Relaxed crystal structures

SmP3O9 (C2221), relaxed in r2SCAN+rVV10:
{"group": "C222_1", "cell": {"a": 8.463, "b": 11.063, "c": 7.201}, "sites": [["Sm", "4a", 0.1219, 0, 0], ["P", "4a", 0.7484, 0, 0], ["P", "8c", 0.0123, 0.3251, 0.5449], ["O", "4b", 0, 0.6214, 0.25], ["O", "8c", 0.0174, 0.1936, 0.9587], ["O", "8c", 0.1372, 0.3904, 0.0488], ["O", "8c", 0.1525, 0.0222, 0.3302], ["O", "8c", 0.1589, 0.3729, 0.4601]]}

Na3LiP2O7 (C2221), relaxed in r2SCAN+rVV10:
{"group": "C222_1", "cell": {"a": 9.027, "b": 5.455, "c": 12.107}, "sites": [["Li", "4a", 0.0377, 0, 0], ["O", "4a", 0.4095, 0, 0], ["Na", "4b", 0, 0.8442, 0.25], ["Na", "8c", 0.1726, 0.372, 0.1298], ["P", "8c", 0.3313, 0.858, 0.1025], ["O", "8c", 0.1798, 0.7723, 0.063], ["O", "8c", 0.3239, 0.0446, 0.1951], ["O", "8c", 0.4371, 0.6459, 0.1237]]}

Na3MgP2O6N (C2221), relaxed in r2SCAN+rVV10:
{"group": "C222_1", "cell": {"a": 9.076, "b": 5.311, "c": 12.834}, "sites": [["Mg", "4a", 0.0225, 0, 0], ["N", "4a", 0.4128, 0, 0], ["Na", "4b", 0, 0.8533, 0.25], ["Na", "8c", 0.1737, 0.3938, 0.1426], ["P", "8c", 0.3322, 0.879, 0.0997], ["O", "8c", 0.1717, 0.7978, 0.0744], ["O", "8c", 0.3323, 0.0561, 0.1932], ["O", "8c", 0.4219, 0.6345, 0.1244]]}

Na3MgP2O6N (P21), no spin, relaxed in r2SCAN+rVV10:
{"group": "P2_1", "cell": {"a": 5.31, "b": 12.933, "c": 5.328, "beta": 122.07}, "sites": [["Mg", "2a", -0.0463, 0, 0.0252], ["N", "2a", 0.4682, 0.0022, 0.8061], ["Na", "2a", 0.8721, 0.2481, 0.0285], ["Na", "2a", 0.5632, 0.1481, 0.3601], ["Na", "2a", 0.7507, 0.8576, 0.324], ["P", "2a", 0.2323, 0.0971, 0.6822], ["P", "2a", 0.4389, 0.8966, 0.6265], ["O", "2a", 0.9694, 0.0743, 0.363], ["O", "2a", 0.3197, 0.9185, 0.2962], ["O", "2a", 0.3985, 0.1944, 0.6907], ["O", "2a", 0.2544, 0.8111, 0.6489], ["O", "2a", 0.0974, 0.1119, 0.8787], ["O", "2a", 0.7717, 0.8662, 0.7862]]}

Na2LiAgP2O7 (C2221), relaxed in r2SCAN+rVV10:
{"group": "C222_1", "cell": {"a": 9.13, "b": 5.502, "c": 12.138}, "sites": [["Li", "4a", 0.0474, 0, 0], ["O", "4a", 0.4157, 0, 0], ["Ag", "4b", 0, 0.8315, 0.25], ["Na", "8c", 0.1762, 0.3719, 0.1311], ["P", "8c", 0.3364, 0.8541, 0.0997], ["O", "8c", 0.1899, 0.7641, 0.0565], ["O", "8c", 0.3204, 0.0351, 0.1935], ["O", "8c", 0.4455, 0.65, 0.1215]]}

Na2LiTlP2O7 (C2221), relaxed in r2SCAN+rVV10:
{"group": "C222_1", "cell": {"a": 9.288, "b": 5.834, "c": 12.358}, "sites": [["Li", "4a", 0.0377, 0, 0], ["O", "4a", 0.3945, 0, 0], ["Tl", "4b", 0, 0.8312, 0.25], ["Na", "8c", 0.1646, 0.3697, 0.1325], ["P", "8c", 0.3183, 0.8465, 0.0933], ["O", "8c", 0.1781, 0.7545, 0.0462], ["O", "8c", 0.2909, 0.0025, 0.1896], ["O", "8c", 0.4321, 0.6629, 0.1129]]}

K2LiAgP2O7 (C2221), relaxed in r2SCAN:
{"group": "C222_1", "cell": {"a": 9.307, "b": 5.82, "c": 13.058}, "sites": [["Li", "4a", 0.0081, 0, 0], ["O", "4a", 0.3779, 0, 0], ["Ag", "4b", 0, 0.8624, 0.25], ["K", "8c", 0.1554, 0.3768, 0.1283], ["P", "8c", 0.312, 0.8755, 0.1014], ["O", "8c", 0.1522, 0.8355, 0.0827], ["O", "8c", 0.3427, 0.0413, 0.1878], ["O", "8c", 0.3969, 0.6515, 0.1079]]}

NaLi2TlP2O7 (C2221), relaxed in r2SCAN+rVV10:
{"group": "C222_1", "cell": {"a": 9.827, "b": 5.102, "c": 13.176}, "sites": [["Tl", "4a", 0.4246, 0, 0], ["O", "4a", 0.1454, 0, 0], ["Na", "4b", 0, 0.6017, 0.25], ["Li", "8c", 0.777, 1.0232, 0.1792], ["P", "8c", 0.1011, 0.0398, 0.1176], ["O", "8c", 0.9563, 0.9396, 0.128], ["O", "8c", 0.1148, 0.3314, 0.1383], ["O", "8c", 0.2043, 0.8807, 0.1779]]}

KLi2AgP2O7 (C2221), relaxed in r2SCAN+rVV10:
{"group": "C222_1", "cell": {"a": 9.672, "b": 5.025, "c": 13.337}, "sites": [["K", "4a", 0.4274, 0, 0], ["O", "4a", 0.1613, 0, 0], ["Ag", "4b", 0, 0.5723, 0.25], ["Li", "8c", 0.7831, 0.0319, 0.179], ["P", "8c", 0.1098, 0.0497, 0.1142], ["O", "8c", 0.9624, 0.9489, 0.1222], ["O", "8c", 0.1224, 0.3496, 0.1277], ["O", "8c", 0.2147, 0.9004, 0.178]]}

KLi2AgP2O7 (C2/c), relaxed in r2SCAN+rVV10:
{"group": "C2/c", "cell": {"a": 5.189, "b": 9.572, "c": 13.494, "beta": 93.2}, "sites": [["Ag", "4a", 0, 0, 0], ["K", "4e", 0, 0.9382, 0.25], ["O", "4e", 0, 0.6671, 0.25], ["Li", "8f", 0.4466, 0.787, 0.0725], ["P", "8f", 0.4518, 0.1124, 0.1367], ["O", "8f", 0.542, 0.963, 0.1317], ["O", "8f", 0.158, 0.1282, 0.1186], ["O", "8f", 0.5956, 0.2169, 0.0762]]}

KLi2AgP2O7 (P21), relaxed in r2SCAN+rVV10:
{"group": "P2_1", "cell": {"a": 5.745, "b": 11.729, "c": 5.441, "beta": 122.25}, "sites": [["Li", "2a", 0.0725, 0, 0.0981], ["O", "2a", 0.4509, 0.0365, 0.7915], ["K", "2a", 0.8126, 0.2524, -0.0087], ["Ag", "2a", 0.5357, 0.1529, 0.3296], ["Li", "2a", 0.8326, 0.8858, 0.3348], ["P", "2a", 0.1741, 0.1144, 0.6448], ["P", "2a", 0.504, 0.921, 0.6641], ["O", "2a", 0.9664, 0.0558, 0.3606], ["O", "2a", 0.479, 0.9547, 0.3787], ["O", "2a", 0.2644, 0.2303, 0.6037], ["O", "2a", 0.2792, 0.8354, 0.6048], ["O", "2a", 0.089, 0.113, 0.8656], ["O", "2a", 0.7883, 0.8871, 0.9114]]}
